Relaxed surfaces of PtZn (P4/mmm)

Miller indices refer to the conventional cell with roughly a = 2.8 Å, c = 3.5 Å. A slab's termination, or an adsorbate's site, needn't be the most stable one. Unless it was free, the lattice is the bulk crystal's, which may come from another functional.

A (101) slab with H added as an adsorbate (HPt8Zn8), relaxed in RPBE with the first 8 atoms held:
17
Lattice="2.9007 4.5878 0 -2.9007 4.5878 0 0 0 20.962" pbc="T T F"
Zn -1.45 5.169 5.754
Zn 1.45 5.169 5.754
Pt 0 2.894 5.97
Pt 0 7.481 5.97
Pt 0 0.91 8.097
Zn -1.45 3.228 8.145
Zn 1.45 3.228 8.145
Pt 0 5.498 8.097
Zn -1.454 5.948 10.318
Zn 1.454 5.948 10.318
Pt 0 3.687 10.37
Pt 0 8.231 10.364
Pt 0 1.752 12.496
Pt 0 6.339 12.575
Zn -1.467 4.048 12.677
Zn 1.467 4.048 12.677
H 0 5.717 14.05

A (101) slab with H added as an adsorbate (HPt8Zn8), relaxed in RPBE with the first 8 atoms held:
17
Lattice="2.9007 4.5878 0 -2.9007 4.5878 0 0 0 20.962" pbc="T T F"
Zn -1.45 5.169 5.754
Zn 1.45 5.169 5.754
Pt 0 2.894 5.97
Pt 0 7.481 5.97
Pt 0 0.91 8.097
Zn -1.45 3.228 8.145
Zn 1.45 3.228 8.145
Pt 0 5.498 8.097
Zn -1.45 5.947 10.304
Zn 1.45 5.958 10.321
Pt -0.003 3.676 10.364
Pt 0.003 8.263 10.364
Pt 0.02 1.651 12.55
Pt -0.02 6.239 12.55
Zn 1.45 3.901 12.664
Zn -1.45 3.978 12.69
H 1.45 5.917 13.512

A (101) slab with S added as an adsorbate (Pt8SZn8), relaxed in RPBE with the first 8 atoms held:
17
Lattice="2.9007 4.5878 0 -2.9007 4.5878 0 0 0 20.962" pbc="T T F"
Zn -1.45 5.169 5.754
Zn 1.45 5.169 5.754
Pt 0 2.894 5.97
Pt 0 7.481 5.97
Pt 0 0.91 8.097
Zn -1.45 3.228 8.145
Zn 1.45 3.228 8.145
Pt 0 5.498 8.097
Zn -1.45 5.952 10.328
Zn 1.45 5.971 10.311
Pt 0.023 3.675 10.372
Pt -0.023 8.263 10.372
Pt -0.04 1.827 12.563
Zn -1.45 4.176 12.574
Pt 0.04 6.415 12.563
Zn 1.45 3.908 12.751
S 1.45 5.59 14.304

A (101) slab with S added as an adsorbate (Pt8SZn8), relaxed in RPBE with the first 8 atoms held:
17
Lattice="2.9007 4.5878 0 -2.9007 4.5878 0 0 0 20.962" pbc="T T F"
Zn -1.45 5.169 5.754
Zn 1.45 5.169 5.754
Pt 0 2.894 5.97
Pt 0 7.481 5.97
Pt 0 0.91 8.097
Zn -1.45 3.228 8.145
Zn 1.45 3.228 8.145
Pt 0 5.498 8.097
Zn -1.426 5.947 10.288
Zn 1.426 5.947 10.288
Pt 0 3.677 10.383
Pt 0 8.254 10.416
Pt 0 1.638 12.387
Pt 0 6.372 12.522
Zn -1.478 3.924 12.769
Zn 1.478 3.924 12.769
S 0 4.847 14.324
